Relaxed crystal structures

Sc6RuSb2 (P-62m), relaxed in PBE:
{"group": "P-62m", "cell": {"a": 7.682, "c": 3.949}, "sites": [["Sc", "3f", 0.3922, 0, 0], ["Sc", "3g", 0.7633, 0, 0.5], ["Ru", "1a", 0, 0, 0], ["Sb", "2d", "1/3", "2/3", 0.5]]}

Sc6ReTe2 (P-62m), relaxed in r2SCAN:
{"group": "P-62m", "cell": {"a": 7.685, "c": 3.956}, "sites": [["Sc", "3f", 0.3852, 0, 0], ["Sc", "3g", 0.7646, 0, 0.5], ["Re", "1a", 0, 0, 0], ["Te", "2d", "1/3", "2/3", 0.5]]}

Y3Sc3RuTe2 (P-62m), relaxed in PBE:
{"group": "P-62m", "cell": {"a": 7.994, "c": 4.008}, "sites": [["Y", "3f", 0.3913, 0, 0], ["Sc", "3g", 0.7707, 0, 0.5], ["Ru", "1a", 0, 0, 0], ["Te", "2d", "1/3", "2/3", 0.5]]}

Y3Sc3OsTe2 (P-62m), relaxed in r2SCAN:
{"group": "P-62m", "cell": {"a": 7.94, "c": 4.066}, "sites": [["Y", "3f", 0.3881, 0, 0], ["Sc", "3g", 0.7731, 0, 0.5], ["Os", "1a", 0, 0, 0], ["Te", "2d", "1/3", "2/3", 0.5]]}

Y3Sc3ReTe2 (P-62m), relaxed in PBE:
{"group": "P-62m", "cell": {"a": 7.945, "c": 4.113}, "sites": [["Y", "3f", 0.391, 0, 0], ["Sc", "3g", 0.7728, 0, 0.5], ["Re", "1a", 0, 0, 0], ["Te", "2d", "1/3", "2/3", 0.5]]}

Sc6ReSb2 (P-62m), relaxed in PBE:
{"group": "P-62m", "cell": {"a": 7.622, "c": 4.067}, "sites": [["Sc", "3f", 0.3919, 0, 0], ["Sc", "3g", 0.7651, 0, 0.5], ["Re", "1a", 0, 0, 0], ["Sb", "2d", "1/3", "2/3", 0.5]]}

Sc6IrSb2 (P-62m), relaxed in PBE:
{"group": "P-62m", "cell": {"a": 7.706, "c": 3.935}, "sites": [["Sc", "3f", 0.3892, 0, 0], ["Sc", "3g", 0.7599, 0, 0.5], ["Ir", "1a", 0, 0, 0], ["Sb", "2d", "1/3", "2/3", 0.5]]}

Y3Sc3ReTe2 (P-62m), relaxed in r2SCAN:
{"group": "P-62m", "cell": {"a": 7.925, "c": 4.119}, "sites": [["Y", "3f", 0.3911, 0, 0], ["Sc", "3g", 0.7742, 0, 0.5], ["Re", "1a", 0, 0, 0], ["Te", "2d", "1/3", "2/3", 0.5]]}

Y3Sc3RuTe2 (P-62m), relaxed in r2SCAN:
{"group": "P-62m", "cell": {"a": 7.979, "c": 4.018}, "sites": [["Y", "3f", 0.3909, 0, 0], ["Sc", "3g", 0.7731, 0, 0.5], ["Ru", "1a", 0, 0, 0], ["Te", "2d", "1/3", "2/3", 0.5]]}
